Relaxed crystal structures

MgNiSi2O6 (C2/c), relaxed in r2SCAN+U:
{"group": "C2/c", "cell": {"a": 10.034, "b": 8.701, "c": 5.308, "beta": 112.43}, "sites": [["Ni", "4e", 0, 0.0935, 0.25], ["Mg", "4e", 0, 0.7397, 0.25], ["Si", "8f", 0.2072, 0.4094, 0.2091], ["O", "8f", 0.1184, 0.0938, 0.6632], ["O", "8f", 0.1227, 0.2503, 0.1574], ["O", "8f", 0.1504, 0.4734, 0.8903]]}
